Relaxed structures: P63/mmc Co(10-10) on P-1 In4Sn3O12(001)

4 cells of Co(10-10) on 1 of In4Sn3O12(001), with [2-423] along [100]; the film is strained by +0.8% and −4.0% in the plane and +1.8% along its normal. The learned potential PET-MAD placed the film on the substrate, for up to three pairs of terminations. DFT then relaxed up to 6 Å on each side of the interface, with the rest of the substrate held and the rest of the film rigid, and the same atoms of each slab alone.

The interface (48 Co, 16 In, 48 O and 12 Sn atoms), relaxed in r2SCAN+rVV10:
124
Lattice="6.1776 0 0 -1.011 6.1835 0 0 0 50.4" pbc="T T F"
O 4.447 5.146 7.089
O 1.806 0.513 7.345
In 2.718 5.996 7.477
O 3.906 2.102 7.89
Sn 1.922 2.302 8.265
O 1.469 4.237 8.416
In -0.515 5.463 8.707
O 0.368 1.51 9.286
O 3.297 6.157 9.559
Sn 4.653 1.959 9.804
O 4.99 3.924 10.158
O 2.67 2.463 10.265
In 2.342 4.613 10.56
O 0.511 5.729 10.775
In 1.315 1.469 11.627
O 5.338 1.75 11.737
Sn -0.62 4.428 12.099
O 3.561 5.096 12.219
O 1.222 3.585 12.265
O 2.863 1.538 13.217
O 0.525 0.026 13.262
Sn 4.695 0.689 13.365
O 4.925 3.447 13.81
In 2.752 3.617 13.874
O 2.529 5.559 14.644
In 1.679 0.572 14.956
O 1.407 2.712 15.221
O 5.306 1.214 15.291
Sn -0.502 3.192 15.731
O -0.277 5.202 16.109
O 3.74 3.563 16.355
In 3.545 5.768 16.544
O 2.712 0.825 16.864
O 0.315 2.927 17.616
Sn 2.403 2.673 17.67
In 0.419 5.586 18.152
O 5.528 0.025 18.333
O 2.308 4.69 18.329
O 1.651 1.329 19.226
O 3.86 2.848 19.23
In 5.749 1.951 19.407
O -0.325 4.611 19.943
Sn 3.765 4.865 19.89
O 4.466 0.529 20.696
In 2.623 1.77 21.015
O 2.428 3.975 21.204
O 0.267 2.336 21.45
Sn 0.493 4.346 21.829
O 1.873 0.14 22.269
O 4.761 4.826 22.338
In 5.5 0.782 22.603
O 3.639 1.979 22.915
In 3.416 3.92 23.686
O 1.243 4.09 23.749
Sn 2.484 0.665 24.195
O 0.477 1.328 24.297
O 3.305 6 24.343
O 2.602 2.445 25.334
O 4.943 3.969 25.302
Sn 0.593 3.105 25.439
O 0.839 5.873 25.89
In 4.842 6.052 25.945
O 5.624 1.807 26.721
In 3.745 3.018 27.002
O 3.487 5.179 27.303
O 1.228 3.619 27.372
Sn 1.594 5.601 27.812
O 2.734 1.461 28.2
O -0.306 5.934 28.4
In 0.479 2.001 28.619
O 4.724 3.288 28.876
O 2.392 5.261 29.734
Sn 4.563 5.142 29.757
O 5.385 1.004 30.082
In 3.484 1.948 30.122
O 1.313 2.384 30.631
Co 2.171 5.365 31.589
Co -0.36 2.306 31.723
Co 1.48 0.803 31.909
Co 4.099 3.877 32.032
Co 1.801 3.153 32.538
Co 5.363 0.016 32.603
Co 0.025 4.706 32.587
Co 3.611 1.562 32.704
Co 0.539 1.549 33.973
Co 3.096 4.649 34.003
Co 1.348 6.161 33.98
Co 4.96 3.079 34.05
Co 4.532 0.781 34.818
Co 2.707 2.319 34.778
Co 0.927 3.86 34.773
Co -0.878 5.417 34.755
Co 1.449 0.772 36.16
Co -0.341 2.318 36.196
Co 4.027 3.872 36.175
Co 2.23 5.417 36.185
Co 0.032 4.631 36.942
Co 3.631 1.55 36.952
Co 1.837 3.094 36.954
Co 4.419 6.176 36.956
Co 2.348 0.001 38.368
Co 0.551 1.547 38.368
Co 4.932 3.093 38.368
Co 3.135 4.639 38.368
Co 4.539 0.774 39.093
Co 2.742 2.32 39.093
Co 0.944 3.866 39.093
Co -0.853 5.412 39.093
Co 1.45 0.774 40.542
Co -0.347 2.32 40.542
Co 4.033 3.866 40.542
Co 2.236 5.412 40.542
Co 5.437 0.001 41.267
Co 3.64 1.547 41.267
Co 1.843 3.093 41.267
Co 0.046 4.639 41.267
Co 2.348 0.001 42.716
Co 0.551 1.547 42.716
Co 4.932 3.093 42.716
Co 3.135 4.639 42.716
Co 4.539 0.774 43.441
Co 2.742 2.32 43.441
Co 0.944 3.866 43.441
Co -0.853 5.412 43.441

The slab of P-1 In4Sn3O12(001) alone (16 In, 48 O and 12 Sn atoms), relaxed in r2SCAN+rVV10:
76
Lattice="6.1776 0 0 -1.011 6.1835 0 0 0 38.4" pbc="T T F"
O 4.447 5.146 7.512
O 1.806 0.513 7.767
In 2.718 5.996 7.899
O 3.906 2.102 8.312
Sn 1.922 2.302 8.688
O 1.469 4.237 8.838
In -0.515 5.463 9.129
O 0.368 1.51 9.708
O 3.297 6.157 9.982
Sn 4.653 1.959 10.227
O 4.99 3.924 10.581
O 2.67 2.463 10.688
In 2.342 4.613 10.982
O 0.511 5.729 11.198
In 1.315 1.469 12.05
O 5.338 1.75 12.16
Sn -0.62 4.428 12.521
O 3.561 5.096 12.641
O 1.222 3.585 12.687
O 2.863 1.538 13.639
O 0.525 0.026 13.685
Sn 4.695 0.689 13.787
O 4.925 3.447 14.233
In 2.752 3.617 14.296
O 2.529 5.559 15.066
In 1.679 0.572 15.378
O 1.407 2.712 15.644
O 5.306 1.214 15.713
Sn -0.502 3.192 16.153
O -0.277 5.202 16.532
O 3.74 3.563 16.778
In 3.545 5.768 16.967
O 2.712 0.825 17.286
O 0.315 2.927 18.039
Sn 2.403 2.673 18.092
In 0.419 5.586 18.574
O 5.528 0.025 18.756
O 2.308 4.69 18.752
O 1.651 1.329 19.649
O 3.86 2.848 19.653
In 5.749 1.951 19.83
Sn 3.765 4.865 20.312
O -0.325 4.611 20.365
O 4.466 0.529 21.118
In 2.623 1.77 21.438
O 2.428 3.975 21.626
O 0.267 2.336 21.873
Sn 0.493 4.346 22.251
O 1.873 0.14 22.691
O 4.761 4.826 22.761
In 5.5 0.782 23.026
O 3.639 1.979 23.338
In 3.416 3.92 24.108
O 1.243 4.09 24.172
Sn 2.484 0.665 24.617
O 0.477 1.328 24.719
O 3.305 6 24.765
O 2.602 2.451 25.739
O 4.941 3.957 25.73
Sn 0.605 3.11 25.882
O 0.835 5.792 26.239
In 4.854 6.071 26.358
O 5.651 1.812 27.204
In 3.812 2.926 27.417
O 3.487 5.081 27.712
O 1.179 3.613 27.813
Sn 1.506 5.576 28.177
O 2.877 1.372 28.409
O -0.387 6.019 28.681
In 0.487 2.077 29.27
O 4.685 3.309 29.569
Sn 4.23 5.24 29.7
O 2.25 5.436 30.082
In 3.43 1.535 30.498
O 5.358 0.84 30.62
O 1.703 2.386 30.877

The strained slab of P63/mmc Co(10-10) alone (48 Co atoms), relaxed in r2SCAN+rVV10:
48
Lattice="6.1776 0 0 -1.011 6.1835 0 0 0 25.6" pbc="T T F"
Co 1.477 0.747 7.052
Co -0.32 2.293 7.052
Co 4.06 3.839 7.052
Co 2.263 5.385 7.052
Co 3.667 1.52 7.734
Co 1.87 3.066 7.734
Co 0.073 4.612 7.734
Co 4.453 6.158 7.734
Co 0.579 1.52 9.143
Co 4.959 3.066 9.143
Co 3.162 4.612 9.143
Co 1.365 6.158 9.143
Co 4.566 0.747 9.933
Co 2.769 2.293 9.932
Co 0.972 3.839 9.932
Co -0.826 5.385 9.933
Co 1.477 0.747 11.335
Co -0.32 2.293 11.335
Co 4.061 3.839 11.335
Co 2.263 5.385 11.335
Co 3.667 1.52 12.106
Co 1.87 3.066 12.106
Co 0.073 4.612 12.106
Co 4.454 6.158 12.106
Co 0.579 1.52 13.525
Co 4.959 3.066 13.525
Co 3.162 4.612 13.525
Co 1.365 6.158 13.525
Co 4.566 0.747 14.249
Co 2.769 2.293 14.249
Co 0.972 3.839 14.249
Co -0.825 5.385 14.249
Co 1.477 0.747 15.698
Co -0.32 2.293 15.698
Co 4.061 3.839 15.698
Co 2.264 5.385 15.698
Co 3.668 1.52 16.423
Co 1.87 3.066 16.423
Co 0.073 4.612 16.423
Co 4.454 6.158 16.423
Co 0.579 1.52 17.872
Co 4.959 3.066 17.872
Co 3.162 4.612 17.872
Co 1.365 6.158 17.872
Co 4.566 0.747 18.597
Co 2.769 2.293 18.597
Co 0.972 3.839 18.597
Co -0.825 5.385 18.597

The interface (48 Co, 16 In, 48 O and 12 Sn atoms), relaxed in r2SCAN+rVV10:
124
Lattice="6.1776 0 0 -1.011 6.1835 0 0 0 50.4" pbc="T T F"
O 0.221 0.258 7.063
O 2.888 1.635 7.195
Sn 4.743 1.059 7.598
O 5.003 3.173 7.795
In 2.939 3.551 8.102
O 2.593 5.561 8.404
In 1.584 0.534 8.638
O 1.408 2.676 9.196
O 5.301 1.22 9.566
Sn -0.455 3.22 9.727
O -0.201 5.202 9.965
O 3.719 3.621 10.285
In 3.414 5.779 10.545
O 2.637 0.814 10.734
Sn 2.393 2.646 11.605
O 0.324 3.021 11.617
In 0.395 5.579 12.045
O 5.528 0.025 12.262
O 2.308 4.69 12.258
O 1.651 1.329 13.155
O 3.86 2.848 13.159
In 5.749 1.951 13.336
Sn 3.765 4.865 13.819
O -0.325 4.611 13.872
O 4.466 0.529 14.625
In 2.623 1.77 14.944
O 2.428 3.975 15.133
O 0.267 2.336 15.379
Sn 0.493 4.346 15.758
O 1.873 0.14 16.198
O 4.761 4.826 16.267
In 5.5 0.782 16.532
O 3.639 1.979 16.844
In 3.416 3.92 17.614
O 1.243 4.09 17.678
Sn 2.484 0.665 18.124
O 0.477 1.328 18.226
O 3.305 6 18.272
O 4.946 3.953 19.224
O 2.607 2.441 19.27
Sn 0.6 3.104 19.372
O 0.83 5.862 19.817
In 4.834 6.032 19.881
O 5.623 1.79 20.651
In 3.762 2.986 20.963
O 3.49 5.126 21.228
O 1.211 3.628 21.298
Sn 1.58 5.607 21.738
O 2.817 1.433 22.116
O -0.355 5.978 22.362
In 0.461 1.999 22.552
O 4.795 3.239 22.871
O 2.398 5.342 23.623
Sn 4.486 5.087 23.677
In 3.513 1.818 24.159
O 5.402 0.921 24.336
O 1.433 2.44 24.34
O 3.734 3.747 25.233
O -0.224 5.249 25.226
In 1.668 4.369 25.431
Sn 0.685 1.1 25.867
O 2.759 0.845 25.975
O 0.401 2.934 26.718
In 4.74 4.229 26.986
O 5.499 0.236 27.121
O 2.364 4.738 27.492
Sn 3.628 0.561 27.857
O 3.864 2.604 28.258
O 1.75 0.979 28.435
In 1.473 3.143 28.602
O -0.471 4.481 28.861
O 4.412 0.176 29.755
In 0.545 0.142 29.907
O 0.152 2.247 30.086
Sn 4.54 3.217 30.086
O 2.415 3.343 30.629
Co 4.261 0.186 31.563
Co 0.726 3.31 31.76
Co 2.542 1.771 31.924
Co 5.112 4.835 32.082
Co 0.249 0.971 32.637
Co 2.848 4.138 32.587
Co 1.072 5.683 32.573
Co 4.683 2.53 32.68
Co 3.45 0.938 33.98
Co 1.615 2.501 33.995
Co -0.126 4.038 34.062
Co 4.172 5.614 34.055
Co 1.218 0.198 34.772
Co 5.601 1.751 34.841
Co 3.786 3.277 34.784
Co 1.999 4.823 34.801
Co 4.319 0.192 36.215
Co 2.534 1.73 36.17
Co 0.744 3.275 36.218
Co 5.112 4.827 36.192
Co 0.331 0.949 36.972
Co 4.71 2.509 36.971
Co 2.922 4.054 36.97
Co 1.111 5.589 36.964
Co 3.433 0.959 38.387
Co 1.635 2.505 38.387
Co -0.162 4.05 38.387
Co 4.219 5.596 38.387
Co 1.242 0.186 39.111
Co 5.623 1.732 39.111
Co 3.826 3.277 39.111
Co 2.029 4.823 39.111
Co 4.331 0.186 40.56
Co 2.534 1.732 40.56
Co 0.737 3.277 40.56
Co 5.117 4.823 40.56
Co 0.344 0.959 41.285
Co 4.724 2.505 41.285
Co 2.927 4.05 41.285
Co 1.13 5.596 41.285
Co 3.433 0.959 42.734
Co 1.635 2.505 42.734
Co -0.162 4.05 42.734
Co 4.219 5.596 42.734
Co 1.242 0.186 43.459
Co 5.623 1.732 43.459
Co 3.826 3.277 43.459
Co 2.029 4.823 43.459

The slab of P-1 In4Sn3O12(001) alone (16 In, 48 O and 12 Sn atoms), relaxed in r2SCAN+rVV10:
76
Lattice="6.1776 0 0 -1.011 6.1835 0 0 0 38.4" pbc="T T F"
O 0.221 0.258 7.519
O 2.888 1.635 7.65
Sn 4.743 1.059 8.054
O 5.003 3.173 8.25
In 2.939 3.551 8.558
O 2.593 5.561 8.86
In 1.584 0.534 9.094
O 1.408 2.676 9.652
O 5.301 1.22 10.021
Sn -0.455 3.22 10.183
O -0.201 5.202 10.42
O 3.719 3.621 10.741
In 3.414 5.779 11
O 2.637 0.814 11.189
Sn 2.393 2.646 12.06
O 0.324 3.021 12.072
In 0.395 5.579 12.501
O 5.528 0.025 12.718
O 2.308 4.69 12.714
O 1.651 1.329 13.611
O 3.86 2.848 13.615
In 5.749 1.951 13.792
O -0.325 4.611 14.328
Sn 3.765 4.865 14.274
O 4.466 0.529 15.08
In 2.623 1.77 15.4
O 2.428 3.975 15.589
O 0.267 2.336 15.835
Sn 0.493 4.346 16.213
O 1.873 0.14 16.654
O 4.761 4.826 16.723
In 5.5 0.782 16.988
O 3.639 1.979 17.3
In 3.416 3.92 18.07
O 1.243 4.09 18.134
Sn 2.484 0.665 18.58
O 0.477 1.328 18.682
O 3.305 6 18.727
O 2.607 2.441 19.725
O 4.946 3.953 19.679
Sn 0.6 3.104 19.827
O 0.83 5.862 20.273
In 4.834 6.032 20.337
O 5.623 1.79 21.107
In 3.762 2.986 21.419
O 3.49 5.126 21.684
O 1.211 3.628 21.753
Sn 1.58 5.607 22.193
O 2.817 1.433 22.572
O -0.355 5.978 22.818
In 0.461 1.999 23.007
O 4.795 3.239 23.326
Sn 4.486 5.087 24.133
O 2.398 5.342 24.079
In 3.513 1.818 24.615
O 5.402 0.921 24.792
O 1.433 2.44 24.796
O 3.726 3.756 25.67
O -0.237 5.242 25.687
In 1.673 4.366 25.898
O 2.755 0.742 26.33
Sn 0.693 1.114 26.344
O 0.44 2.941 27.214
In 4.828 4.166 27.396
O 5.537 0.143 27.657
O 2.273 4.74 27.979
Sn 3.533 0.535 28.219
O 3.961 2.534 28.37
O 1.668 1.076 28.742
In 1.488 3.22 29.294
O -0.531 4.383 29.528
In 0.134 0.206 29.837
O 4.251 0.591 30.144
Sn 4.516 2.699 30.334
O 0.19 2.129 30.741
O 2.859 3.487 30.871

The interface (48 Co, 16 In, 48 O and 12 Sn atoms), relaxed in r2SCAN+rVV10:
124
Lattice="6.1776 0 0 -1.011 6.1835 0 0 0 50.4" pbc="T T F"
O 4.108 0.141 6.731
Sn 4.193 1.909 7.477
O 2.309 2.599 7.505
O 4.797 3.777 7.626
In 2.399 4.721 7.908
O 0.556 5.727 8.286
In 1.3 1.475 9.071
O 5.33 1.602 9.112
Sn -0.599 4.452 9.468
O 3.56 5.099 9.637
O 1.194 3.542 9.731
O 2.895 1.539 10.589
O 0.524 0.039 10.697
Sn 4.699 0.647 10.824
O 4.914 3.483 11.222
In 2.749 3.615 11.278
O 2.516 5.556 12.072
In 1.679 0.572 12.376
O 1.407 2.712 12.642
O 5.306 1.214 12.711
Sn -0.502 3.192 13.151
O -0.277 5.202 13.53
O 3.74 3.563 13.776
In 3.545 5.768 13.965
O 2.712 0.825 14.284
O 0.315 2.927 15.037
Sn 2.403 2.673 15.09
In 0.419 5.586 15.572
O 2.308 4.69 15.75
O 5.528 0.025 15.754
O 1.651 1.329 16.647
O 3.86 2.848 16.651
In 5.749 1.951 16.828
Sn 3.765 4.865 17.31
O -0.325 4.611 17.363
O 4.466 0.529 18.116
In 2.623 1.77 18.436
O 2.428 3.975 18.624
O 0.267 2.336 18.871
Sn 0.493 4.346 19.249
O 1.873 0.14 19.689
O 4.761 4.826 19.759
In 5.5 0.782 20.024
O 3.639 1.979 20.336
In 3.416 3.92 21.106
O 1.243 4.09 21.17
Sn 2.484 0.665 21.615
O 0.477 1.328 21.717
O 3.305 6 21.763
O 4.946 3.953 22.715
O 2.607 2.441 22.761
Sn 0.6 3.104 22.863
O 0.83 5.862 23.309
In 4.834 6.032 23.372
O 5.623 1.79 24.143
In 3.762 2.986 24.455
O 3.49 5.126 24.72
O 1.211 3.628 24.789
Sn 1.581 5.612 25.203
O 2.821 1.426 25.616
O -0.345 5.978 25.85
In 0.455 2.004 26.022
O 4.764 3.211 26.384
Sn 4.478 5.073 27.115
O 2.428 5.311 27.056
In 3.489 1.768 27.686
O 5.414 0.917 27.818
O 1.418 2.483 27.799
O -0.349 5.105 28.684
O 3.623 3.701 28.788
In 1.657 4.512 28.867
O 2.7 0.55 29.346
Sn 0.772 1.12 29.262
O 0.813 3.025 30.29
In 4.876 3.929 30.404
O 5.734 0.366 30.681
Co 4.644 1.053 32.073
Co 1.01 4.02 32.077
Co 2.892 2.586 32.192
Co -0.662 5.712 32.24
Co 2.488 0.218 32.894
Co 3.196 4.853 32.877
Co 0.681 1.801 32.974
Co 5.011 3.345 32.958
Co 5.506 0.256 34.28
Co 3.732 1.786 34.315
Co 1.933 3.363 34.296
Co 0.155 4.886 34.342
Co 1.533 0.999 35.088
Co -0.254 2.559 35.106
Co 4.122 4.11 35.095
Co 2.333 5.654 35.094
Co 4.638 1.019 36.49
Co 2.837 2.565 36.475
Co 1.042 4.109 36.489
Co -0.76 5.657 36.483
Co 2.445 0.242 37.252
Co 0.648 1.786 37.261
Co 5.023 3.329 37.26
Co 3.227 4.874 37.262
Co 5.535 0.245 38.675
Co 3.738 1.791 38.675
Co 1.941 3.337 38.675
Co 0.144 4.883 38.675
Co 1.548 1.018 39.4
Co -0.249 2.564 39.4
Co 4.131 4.11 39.4
Co 2.334 5.656 39.4
Co 4.636 1.018 40.849
Co 2.839 2.564 40.849
Co 1.042 4.11 40.849
Co -0.755 5.656 40.849
Co 2.446 0.245 41.573
Co 0.649 1.791 41.573
Co 5.03 3.337 41.573
Co 3.232 4.883 41.573
Co 5.535 0.245 43.023
Co 3.738 1.791 43.023
Co 1.941 3.337 43.023
Co 0.144 4.883 43.023
Co 1.548 1.018 43.747
Co -0.249 2.564 43.747
Co 4.131 4.11 43.747
Co 2.334 5.656 43.747

The slab of P-1 In4Sn3O12(001) alone (16 In, 48 O and 12 Sn atoms), relaxed in r2SCAN+rVV10:
76
Lattice="6.1776 0 0 -1.011 6.1835 0 0 0 38.4" pbc="T T F"
O 4.108 0.141 7.153
Sn 4.193 1.909 7.899
O 2.309 2.599 7.927
O 4.797 3.777 8.048
In 2.399 4.721 8.33
O 0.556 5.727 8.708
In 1.3 1.475 9.493
O 5.33 1.602 9.534
Sn -0.599 4.452 9.89
O 3.56 5.099 10.059
O 1.194 3.542 10.153
O 2.895 1.539 11.011
O 0.524 0.039 11.12
Sn 4.699 0.647 11.246
O 4.914 3.483 11.644
In 2.749 3.615 11.7
O 2.516 5.556 12.494
In 1.679 0.572 12.799
O 5.306 1.214 13.133
O 1.407 2.712 13.064
Sn -0.502 3.192 13.573
O -0.277 5.202 13.952
O 3.74 3.563 14.198
In 3.545 5.768 14.387
O 2.712 0.825 14.706
Sn 2.403 2.673 15.512
O 0.315 2.927 15.459
In 0.419 5.586 15.995
O 5.528 0.025 16.176
O 2.308 4.69 16.172
O 1.651 1.329 17.069
O 3.86 2.848 17.073
In 5.749 1.951 17.25
Sn 3.765 4.865 17.732
O -0.325 4.611 17.785
O 4.466 0.529 18.538
In 2.623 1.77 18.858
O 2.428 3.975 19.047
O 0.267 2.336 19.293
Sn 0.493 4.346 19.671
O 1.873 0.14 20.111
O 4.761 4.826 20.18
In 5.5 0.782 20.446
O 3.639 1.979 20.758
In 3.416 3.92 21.528
O 1.243 4.09 21.592
Sn 2.484 0.665 22.037
O 0.477 1.328 22.14
O 3.305 6 22.185
O 4.946 3.953 23.137
O 2.607 2.441 23.183
Sn 0.6 3.104 23.285
O 0.83 5.862 23.731
In 4.834 6.032 23.794
O 5.623 1.79 24.565
In 3.762 2.986 24.877
O 3.49 5.126 25.142
O 1.211 3.628 25.211
Sn 1.567 5.624 25.641
O 2.872 1.397 26.08
O -0.378 6.051 26.13
In 0.399 2.056 26.484
O 4.693 3.225 26.823
Sn 4.433 5.162 27.319
O 2.41 5.143 27.473
O 5.337 0.915 28.215
In 3.419 1.765 28.247
O 1.378 2.417 28.253
O -0.423 5.008 28.81
In 1.558 4.421 29.292
O 3.393 3.459 29.649
O 2.539 0.416 29.737
Sn 0.63 1.112 29.8
O 0.404 2.991 30.655
In 4.948 4.263 30.656
O 5.974 0.019 31.229
